Relaxed crystal structures

Hf2Ti2N3 (C2/m), relaxed in PBEsol:
{"group": "C2/m", "cell": {"a": 10.462, "b": 3.12, "c": 5.247, "beta": 105.06}, "sites": [["Hf", "4i", 0.3826, 0, 0.1476], ["Ti", "4i", 0.1428, 0, 0.3566], ["N", "2a", 0, 0, 0], ["N", "4i", 0.2483, 0, 0.7503]]}

Ti8ON3 (Immm), relaxed in r2SCAN:
{"group": "Immm", "cell": {"a": 6.986, "b": 6.983, "c": 6.027}, "sites": [["Ti", "4e", 0.2979, 0, 0], ["Ti", "4f", 0.2028, 0.5, 0], ["Ti", "8l", 0, 0.2054, 0.2525], ["O", "2a", 0, 0, 0], ["N", "2c", 0.5, 0.5, 0], ["N", "4j", 0.5, 0, 0.249]]}
